Relaxed surfaces of BeAl2Ge2O8 (I41/acd)

Miller indices refer to the conventional cell with roughly a = 11.2 Å, c = 7.9 Å. A slab's termination, or an adsorbate's site, needn't be the most stable one. Unless it was free, the lattice is the bulk crystal's, which may come from another functional.

A (110) slab (16 Al, 8 Be, 16 Ge and 64 O atoms), relaxed in r2SCAN with the first 48 atoms held:
104
Lattice="7.9842 0 0 3.9921 7.7745 0 0 0 29.4691" pbc="T T F"
O 2.876 2.942 11.74
O 5.108 4.833 11.74
O 0.945 0.96 11.819
O 4.938 0.972 11.807
O 7.104 2.995 11.793
O 8.864 4.78 11.793
O 7.039 6.815 11.819
O 11.031 6.802 11.807
Al 8.982 2.855 11.879
Al 6.986 4.919 11.879
Ge 3.992 3.887 12.725
Ge 1.996 0 12.857
Al 4.99 1.032 13.703
Al 10.978 6.743 13.703
O 3.112 0.946 13.842
O 6.868 0.892 13.789
O 5.043 2.927 13.762
O 9.035 2.915 13.775
O 2.941 4.847 13.762
O 6.934 4.859 13.775
O 4.872 6.829 13.842
O 9.1 6.882 13.789
Ge 7.984 1.878 14.735
Be 1.996 3.887 14.735
Be 5.988 3.887 14.735
Ge 7.984 5.897 14.735
O 4.872 0.946 15.627
O 11.096 6.829 15.627
O 1.116 0.892 15.68
O 2.941 2.927 15.707
O 6.934 2.915 15.694
O 5.043 4.847 15.707
O 9.035 4.859 15.694
O 6.868 6.882 15.68
Al 2.994 1.032 15.767
Al 4.99 6.743 15.767
Ge 5.988 0 16.613
Ge 3.992 3.887 16.744
O 7.039 0.96 17.65
Al 6.986 2.855 17.59
Al 8.982 4.919 17.59
O 8.93 6.815 17.65
O 3.047 0.972 17.662
O 5.108 2.942 17.729
O 8.864 2.995 17.676
O 2.876 4.833 17.729
O 7.104 4.78 17.676
O 4.938 6.802 17.662
O 0.802 0.825 7.727
O 10.618 6.741 7.692
O 7.143 6.873 7.732
O 5.253 1.004 7.832
O 6.917 2.787 7.964
O 3.236 3.08 8.025
O 9.079 4.93 7.951
Ge 3.042 4.967 7.985
O 4.803 5.039 8.017
Al 7.067 0.92 8.07
Be 4.848 2.501 8.139
Al 8.846 6.995 8.071
Ge 5.952 7.722 8.625
Ge 7.977 3.839 8.834
O 2.996 0.921 9.809
Al 2.927 2.731 9.819
O 4.909 2.915 9.827
Al 5.101 5.028 9.792
O 7.067 0.887 9.935
O 9.094 2.96 9.937
O 6.911 4.8 9.924
O 3.053 4.865 9.902
O 5.003 6.852 9.906
O 8.887 6.876 9.926
Be 3.909 0.034 10.819
Be 4.062 7.752 10.838
Ge 6.036 1.961 10.857
Ge 9.903 5.844 10.893
Be 4.037 0.007 18.576
Ge 2.002 2.025 18.591
Ge 5.96 5.731 18.609
Be 11.937 7.755 18.611
O 4.996 0.9 19.526
O 0.927 0.974 19.542
O 9.066 4.857 19.493
O 7.027 6.839 19.524
O 3.086 2.935 19.627
O 6.883 2.987 19.58
O 4.875 4.788 19.63
O 11.014 6.858 19.642
Al 4.99 2.83 19.674
Al 2.96 4.977 19.841
Ge 7.959 4.003 20.584
Ge 6.075 0.129 20.745
Al 0.821 1.213 21.321
Al 7.212 6.769 21.292
O 5.044 2.498 21.455
O 8.938 2.943 21.615
O 2.724 4.915 21.571
O 7.151 5.104 21.643
O 2.339 0.449 21.835
O 7.273 0.68 21.832
O 8.682 7.611 21.936
Ge 3.833 1.585 22.23
Be 2.312 3.705 22.29
O 2.961 2.624 23.254

A (211) slab (24 Al, 12 Be, 24 Ge and 96 O atoms), relaxed in r2SCAN:
156
Lattice="8.7396 0 0 3.269 13.1889 0 0 0 26.5416" pbc="T T F"
O 5.002 4.838 6.945
O 8.609 2.077 7.006
O 4.62 12.853 7.225
O 2.212 5.912 7.295
O 5.91 2.494 7.455
O 2.994 3.059 7.587
O 7.486 9.24 7.577
Be 6.071 4.065 7.658
Ge 3.491 4.906 7.733
Al 1.267 2.495 7.938
O 4.566 9.707 7.941
O 10.043 13.054 7.938
Ge 7.328 1.472 7.964
O 8.433 6.486 7.964
Al 4.352 2.108 8.138
O 10.521 10.328 8.427
Al 6.011 8.919 8.469
Al 10.094 6.806 8.584
Ge 8.776 9.647 8.629
O 4.104 0.468 8.725
O 9.452 3.965 8.654
O 5.663 7.153 8.655
Be 7.01 12.099 8.873
Ge 4.388 12.826 8.867
O 6.693 4.523 9.036
O 3.031 7.68 9.017
Ge 3.25 9.424 8.998
Ge 7.15 6.258 9.057
O 8.32 11.291 9.076
O 1.539 1.365 9.302
Al 10.052 11.968 9.377
O 3.884 5.216 9.496
O 9.344 8.298 9.546
Be 4.325 6.824 9.591
O 5.678 11.811 9.612
O 7.479 2.005 9.708
O 4.766 2.641 9.932
O 11.684 12.635 9.965
O 6.311 9.282 10.19
Ge 9.725 4.349 10.276
O 10.024 6.065 10.254
Ge 4.609 0.897 10.417
Al 6.797 3.471 10.594
O 3.701 10.007 10.625
O 9.313 13.169 10.632
O 7.462 6.792 10.722
Be 1.89 1.746 10.779
O 2.314 3.326 10.789
Al 3.934 4.158 11.045
O 4.756 7.297 11.134
Al 5.465 10.657 11.074
O 10.001 10.656 11.082
Al 7.676 0.761 11.165
O 3.152 0.828 11.345
O 8.34 4.136 11.332
Al 9.194 7.388 11.287
O 5.686 4.638 11.551
Al 6.439 8.073 11.639
O 0.557 1.491 11.708
Be 2.506 9.782 11.704
O 7.173 11.448 11.733
O 2.1 8.166 11.791
O 6.57 2.152 11.977
O 8.192 8.751 12.04
Ge 8.587 10.464 12.094
O 3.148 5.422 12.21
O 4.79 12.025 12.233
Ge 3.451 7.172 12.301
O 5.64 9.496 12.604
O 3.988 3.101 12.689
O 9.167 6.198 12.813
Al 6.434 12.823 12.786
O 10.829 12.884 12.76
Be 8.713 4.614 12.855
O 4.922 0.314 13.186
Ge 5.295 2.042 13.188
Ge 6.031 5.293 13.193
O 6.492 6.98 13.265
O 2.971 10.214 13.276
Ge 3.431 11.901 13.349
Ge 0.899 1.964 13.354
O 1.271 3.691 13.355
O 9.035 10.997 13.728
Be 9.489 12.581 13.687
O 7.373 4.311 13.782
Al 3.028 4.371 13.756
O 2.205 0.905 13.853
O 3.822 7.699 13.938
Ge 6.011 10.022 14.241
O 4.673 5.169 14.309
O 6.314 11.773 14.331
Ge 9.615 6.731 14.448
O 10.01 8.443 14.501
O 8.363 1.854 14.565
O 5.636 2.515 14.834
O 2.29 5.746 14.809
Be 6.957 7.413 14.838
O 7.363 9.029 14.751
Al 3.024 9.122 14.902
O 3.777 12.557 14.991
O 3.041 3.178 15.196
O 9.861 13.059 15.209
Al 9.008 9.806 15.255
Al 7.257 3.245 15.376
O 4.707 9.897 15.408
Al 3.998 6.538 15.468
O 8.201 6.539 15.46
Al 5.528 13.036 15.497
O 3.88 0.68 15.752
Be 4.303 2.26 15.763
O 10.74 10.403 15.819
Al 8.136 0.535 15.948
O 8.889 4.026 15.909
O 5.762 7.188 15.916
Ge 1.584 3.109 16.125
O 8.177 11.13 16.288
Ge 8.476 12.846 16.266
O 3.152 7.912 16.351
O 1.427 1.365 16.609
O 6.518 4.559 16.576
O 7.454 2 16.834
O 3.785 5.383 16.929
O 8.858 8.896 16.995
Be 5.137 10.371 16.951
O 5.578 11.979 17.045
O 4.655 2.64 17.24
Al 8.15 5.227 17.165
O 9.882 5.903 17.466
Ge 6.213 7.771 17.544
O 6.432 9.514 17.525
Ge 11.052 10.937 17.484
O 11.509 12.672 17.505
Ge 5.074 4.369 17.675
Be 2.452 5.096 17.669
O 2.09 3.538 17.817
O 5.481 0.041 17.887
Ge 9.426 7.547 17.913
O 3.799 10.042 17.887
Al 8.108 10.388 17.958
O 7.681 6.866 18.115
Al 3.451 8.276 18.073
Al 1.842 1.897 18.404
Al 4.926 1.511 18.604
Ge 7.605 2.534 18.578
O 8.158 4.141 18.604
O 4.897 7.488 18.601
O 9.769 10.708 18.577
Ge 5.971 12.288 18.808
Be 3.392 13.13 18.883
O 3.2 0.947 18.954
O 1.976 7.954 18.965
O 9.023 1.511 19.087
O 7.251 11.283 19.247
O 4.842 4.341 19.316
O 6.324 1.929 19.536
O 4.461 12.356 19.597

A (110) slab (16 Al, 8 Be, 16 Ge and 64 O atoms), relaxed in r2SCAN with the first 40 atoms held:
104
Lattice="7.9842 0 0 3.9921 7.7745 0 0 0 28.623" pbc="T T F"
Al 2.994 2.855 11.825
Al 4.99 4.919 11.825
O 3.047 0.96 11.884
O 7.039 0.972 11.897
O 4.872 2.995 11.911
O 3.112 4.78 11.911
O 4.938 6.815 11.884
O 8.93 6.802 11.897
O 9.1 2.942 11.964
O 6.868 4.833 11.964
Be 0 0 12.857
Be 3.992 0 12.857
Ge 5.988 2.009 12.857
Ge 9.98 5.765 12.857
O 2.876 2.942 13.749
O 5.108 4.833 13.749
O 0.945 0.96 13.829
O 4.938 0.972 13.816
O 7.104 2.995 13.802
O 8.864 4.78 13.802
O 7.039 6.815 13.829
O 11.031 6.802 13.816
Al 8.982 2.855 13.888
Al 6.986 4.919 13.888
Ge 3.992 3.887 14.735
Ge 1.996 0 14.866
Al 4.99 1.032 15.712
Al 10.978 6.743 15.712
O 6.868 0.892 15.798
O 5.043 2.927 15.772
O 9.035 2.915 15.784
O 2.941 4.847 15.772
O 6.934 4.859 15.784
O 9.1 6.882 15.798
O 3.112 0.946 15.851
O 4.872 6.829 15.851
Ge 7.984 1.878 16.744
Be 1.996 3.887 16.744
Be 5.988 3.887 16.744
Ge 7.984 5.897 16.744
Ge 7.984 3.887 6.78
Ge 5.988 0 6.896
O 2.864 0.871 7.943
O 9.032 2.914 7.921
O 6.936 4.86 7.921
O 5.12 6.903 7.943
O 7.183 0.884 7.99
O 5.103 2.901 8
O 2.881 4.873 8
O 8.785 6.891 7.99
Al 1.034 1.082 8.144
Al 6.95 6.693 8.144
Ge 4.03 1.919 8.897
Be 5.978 3.857 8.917
Be 9.99 3.918 8.917
Ge 3.954 5.856 8.897
O 0.878 0.943 9.925
O 5.095 0.874 9.888
O 2.919 2.873 9.904
O 6.955 2.914 9.925
O 5.065 4.901 9.904
O 9.014 4.861 9.925
O 7.106 6.831 9.925
O 10.873 6.9 9.888
Al 6.95 1.025 9.991
Al 9.018 6.749 9.991
Ge 1.996 0 10.899
Ge 7.984 3.887 10.969
O 4.864 0.984 17.611
O 11.104 6.791 17.611
O 1.112 0.892 17.713
O 2.918 2.919 17.661
O 6.956 2.925 17.731
O 9.013 4.849 17.731
O 5.066 4.855 17.661
O 6.872 6.882 17.713
Al 2.985 1.039 17.807
Al 4.999 6.735 17.807
Ge 5.988 0 18.538
Ge 3.992 3.887 18.632
O 7.056 0.922 19.556
O 8.912 6.853 19.556
O 3.086 1.104 19.716
Al 6.977 2.791 19.657
O 5.088 3.015 19.672
O 2.896 4.76 19.672
Al 8.991 4.983 19.657
O 4.898 6.671 19.716
O 8.825 3.074 19.959
O 7.143 4.701 19.959
Be 4.078 0.005 20.619
Be 11.89 7.77 20.619
Ge 1.895 1.905 20.792
Ge 6.089 5.869 20.792
Al 4.804 2.886 21.465
Al 3.181 4.888 21.465
O 0.844 0.814 21.558
O 6.395 2.152 21.632
O 9.574 5.623 21.632
O 7.14 6.961 21.558
O 5.147 1.17 21.664
O 3.022 3.048 21.729
O 4.962 4.726 21.729
O 10.821 6.604 21.664

A (001) slab (24 Al, 12 Be, 24 Ge and 96 O atoms), relaxed in r2SCAN with the first 58 atoms held:
156
Lattice="10.9948 0 0 0 10.9948 0 0 0 25.8963" pbc="T T F"
Be 5.497 0 10.952
Ge 9.574 1.421 10.952
Ge 4.077 4.077 10.952
Be 0 5.497 10.952
Ge 6.918 6.918 10.952
Ge 1.421 9.574 10.952
O 1.449 2.711 11.832
O 6.947 2.786 11.832
O 4.048 8.209 11.832
O 9.546 8.284 11.832
O 6.863 0.009 11.898
O 1.366 5.489 11.898
O 9.629 5.506 11.898
O 4.131 10.986 11.898
O 9.629 0.009 12.003
Al 2.749 1.289 11.95
Al 8.246 4.208 11.95
O 4.131 5.489 12.003
O 6.863 5.506 12.003
Al 2.749 6.787 11.95
Al 8.246 9.706 11.95
O 1.366 10.986 12.003
O 4.048 2.711 12.068
O 9.546 2.786 12.068
O 1.449 8.209 12.068
O 6.947 8.284 12.068
Be 0 0 12.948
Ge 6.918 1.421 12.948
Ge 1.421 4.077 12.948
Be 5.497 5.497 12.948
Ge 9.574 6.918 12.948
Ge 4.077 9.574 12.948
O 2.786 1.449 13.828
O 8.284 4.048 13.828
O 2.711 6.947 13.828
O 8.209 9.546 13.828
O 0.009 1.366 13.894
Al 4.208 2.749 13.946
Al 9.706 2.749 13.946
O 5.506 4.131 13.894
O 5.489 6.863 13.894
Al 1.289 8.246 13.946
Al 6.787 8.246 13.946
O 10.986 9.629 13.894
O 5.506 1.366 13.999
O 0.009 4.131 13.999
O 10.986 6.863 13.999
O 5.489 9.629 13.999
O 8.284 1.449 14.064
O 2.786 4.048 14.064
O 8.209 6.947 14.064
O 2.711 9.546 14.064
Be 5.497 0 14.944
Ge 1.421 1.421 14.944
Ge 6.918 4.077 14.944
Be 0 5.497 14.944
Ge 4.077 6.918 14.944
Ge 9.574 9.574 14.944
O 4.367 5.132 7.527
O 9.648 0.391 7.56
O 3.851 2.723 7.658
O 1.639 5.367 7.808
O 9.419 5.58 7.808
O 6.731 5.993 7.79
O 7.048 8.284 7.826
O 1.168 10.541 7.767
O 6.974 0.153 7.924
O 9.496 2.812 7.878
O 1.486 8.203 7.922
Al 8.304 1.504 8.002
Al 2.927 4.214 7.96
O 4.017 10.957 7.962
Ge 0.197 1.03 8.056
O 1.283 2.425 8.113
O 6.802 2.945 8.084
Ge 5.874 4.489 8.055
Al 8.38 6.957 8.053
O 4.239 8.283 8.136
Al 2.812 9.51 8.079
Be 5.672 7.393 8.165
O 9.712 8.289 8.163
Be 0.161 9.129 8.182
Be 5.497 0.057 8.633
Ge 3.682 1.483 8.798
Ge 7.323 9.659 8.841
Ge 9.512 4.238 8.854
Ge 1.503 6.71 8.866
O 5.336 1.308 9.76
O 2.751 3.988 9.802
O 5.719 9.87 9.766
O 10.971 1.399 9.918
O 8.173 1.455 9.855
O 5.505 4.06 9.899
O 8.313 6.976 9.898
O 5.582 7.107 9.85
O 0.088 9.439 9.864
O 2.843 9.551 9.908
Al 6.805 2.724 9.976
Al 1.221 2.829 9.961
O 10.94 4.171 9.966
O 0.088 6.756 9.968
Al 4.151 8.207 9.959
Al 9.794 8.153 10
O 2.576 1.415 10.12
O 8.175 4.079 10.082
O 2.828 6.878 10.077
O 8.462 9.611 10.116
O 9.531 2.674 15.827
O 3.984 2.905 15.848
O 6.932 8.156 15.819
O 1.432 8.28 15.807
Al 8.147 1.333 15.914
Al 2.643 4.254 15.878
O 9.729 5.423 15.927
O 1.333 5.507 15.95
Al 8.328 6.744 15.894
Al 2.849 9.812 15.912
O 1.456 0.022 16.013
O 4.245 0.038 15.976
O 6.895 2.694 16.035
O 7.053 5.441 16.014
O 4.085 5.518 15.995
O 9.538 8.191 16
O 4.069 8.302 16.02
O 9.424 10.978 16
O 1.418 2.774 16.089
O 6.716 10.965 16.107
Ge 9.734 4.012 17.017
Ge 1.324 6.974 17.016
Ge 6.851 9.371 17.054
Be 5.206 0.179 17.184
Ge 3.896 2.496 17.566
Be 7.354 5.424 17.724
O 8.247 6.799 17.738
Be 1.131 10.346 17.707
O 8.266 1.312 17.81
Al 0.995 2.32 17.828
Al 6.874 2.886 17.834
Ge 4.44 5.597 17.841
Al 9.622 8.045 17.835
O 2.592 9.604 17.769
O 3.279 4.193 17.91
Al 3.959 8.375 17.865
Ge 9.566 10.99 17.855
O 5.423 1.705 18.005
O 8.248 4.068 17.99
O 2.817 6.869 17.965
O 5.373 9.717 17.95
O 0.02 3.719 18.12
O 5.923 4.526 18.145
O 10.98 6.961 18.074
O 8.29 9.506 18.084
O 10.687 9.565 18.06
O 0.116 0.857 18.172
O 2.573 1.733 18.338
O 5.17 7.091 18.352

A (112) slab (24 Al, 12 Be, 24 Ge and 96 O atoms), relaxed in r2SCAN:
156
Lattice="8.7396 0 0 0 15.5491 0 0 0 24.5738" pbc="T T F"
O 0.211 9.089 7.034
O 4.581 10.347 7.034
O 4.799 7.007 7.228
O 0.429 12.43 7.228
O 1.132 1.169 7.333
O 5.502 2.719 7.333
O 1.827 3.934 7.339
O 8.425 6.13 7.309
O 4.055 13.306 7.309
O 6.197 15.502 7.339
Al 4.921 8.738 7.602
Al 0.551 10.699 7.602
Ge 5.112 1.168 7.817
Ge 0.742 2.719 7.817
Ge 8.162 7.765 7.847
Ge 3.792 11.671 7.847
O 2.278 6.827 8.333
O 6.563 8.627 8.328
O 2.194 10.81 8.328
O 6.647 12.61 8.333
O 6.48 4.962 8.392
O 2.111 14.474 8.392
Be 1.902 0.466 8.509
Be 6.271 3.421 8.509
Al 2.35 5.117 8.507
Al 6.72 14.319 8.507
Ge 5.169 6.043 8.619
Ge 0.799 13.393 8.619
O 3.717 0.64 8.696
O 8.087 3.247 8.696
Al 8.148 5.302 9.048
Al 3.778 14.134 9.048
O 3.97 4.806 9.149
O 8.34 14.631 9.149
O 4.1 8.75 9.204
O 8.469 10.686 9.204
O 8.349 7.044 9.506
O 3.979 12.393 9.506
Ge 2.691 7.8 9.685
Ge 7.06 11.637 9.685
O 1.217 4.717 9.831
O 5.587 14.72 9.831
O 1.4 0.939 9.969
O 5.77 2.949 9.969
O 5.57 6.864 10.141
O 1.2 12.572 10.141
Al 5.826 8.744 10.152
O 1.346 8.817 10.167
O 5.716 10.619 10.167
Al 1.457 10.692 10.152
Be 0.102 0.104 10.42
Be 4.472 3.784 10.42
Be 0.054 7.896 10.691
Be 4.423 11.54 10.691
O 7.455 1.012 10.788
O 3.085 2.875 10.788
O 7.563 4.763 10.849
O 3.193 14.673 10.849
Al 2.908 0.992 10.972
Al 7.278 2.895 10.972
O 7.475 8.808 10.989
O 3.105 10.628 10.989
O 3.048 6.763 11.099
O 7.418 12.673 11.099
Ge 6.047 0.06 11.303
Ge 1.677 3.828 11.303
O 4.829 8.588 11.748
O 0.46 10.848 11.748
O 4.642 1.006 11.829
O 0.272 2.881 11.829
O 4.819 4.747 11.822
Al 4.813 6.669 11.839
Al 0.444 12.768 11.839
O 0.449 14.69 11.822
O 0.446 6.797 11.889
O 4.816 12.639 11.889
Ge 7.828 5.765 12.287
Ge 3.458 9.522 12.287
Ge 7.828 9.914 12.287
Ge 3.458 13.672 12.287
O 2.274 1.006 12.745
O 6.644 2.881 12.745
Al 2.103 6.669 12.735
O 6.47 6.797 12.684
O 2.1 12.639 12.684
Al 6.472 12.768 12.735
O 2.097 4.747 12.752
O 2.087 8.588 12.826
O 6.457 10.848 12.826
O 6.467 14.69 12.752
Ge 0.869 0.06 13.271
Ge 5.239 3.828 13.271
O 3.868 6.763 13.475
O 8.238 12.673 13.475
Al 4.008 0.992 13.602
Al 8.378 2.895 13.602
O 8.181 8.808 13.584
O 3.811 10.628 13.584
O 8.093 4.763 13.725
O 3.723 14.673 13.725
O 8.2 1.012 13.786
O 3.831 2.875 13.786
Be 6.862 7.896 13.883
Be 2.493 11.54 13.883
Be 6.814 0.104 14.154
Be 2.444 3.784 14.154
O 1.346 6.864 14.433
Al 1.09 8.744 14.422
O 5.57 8.817 14.407
O 1.2 10.619 14.407
Al 5.459 10.692 14.422
O 5.716 12.572 14.433
O 5.516 0.939 14.605
O 1.146 2.949 14.605
O 5.699 4.717 14.743
O 1.329 14.72 14.743
Ge 4.225 7.8 14.889
Ge 8.595 11.637 14.889
O 7.307 7.044 15.068
O 2.937 12.393 15.068
O 2.946 4.806 15.425
O 2.816 8.75 15.37
O 7.186 10.686 15.37
O 7.315 14.631 15.425
Al 7.508 5.302 15.526
Al 3.138 14.134 15.526
O 3.199 0.64 15.878
O 7.569 3.247 15.878
Ge 1.747 6.043 15.955
Ge 6.117 13.393 15.955
Be 5.014 0.466 16.065
Be 0.645 3.421 16.065
Al 4.566 5.117 16.067
Al 0.196 14.319 16.067
O 0.436 4.962 16.182
O 4.639 6.827 16.241
O 0.353 8.627 16.246
O 4.723 10.81 16.246
O 0.269 12.61 16.241
O 4.805 14.474 16.182
Ge 7.494 7.765 16.727
Ge 3.124 11.671 16.727
Ge 1.804 1.168 16.757
Ge 6.174 2.719 16.757
Al 1.995 8.738 16.972
Al 6.365 10.699 16.972
O 5.784 1.169 17.241
O 1.414 2.719 17.241
O 5.089 3.934 17.235
O 0.719 15.502 17.235
O 7.231 6.13 17.264
O 2.117 7.007 17.346
O 6.487 12.43 17.346
O 2.861 13.306 17.264
O 6.705 9.089 17.54
O 2.335 10.347 17.54
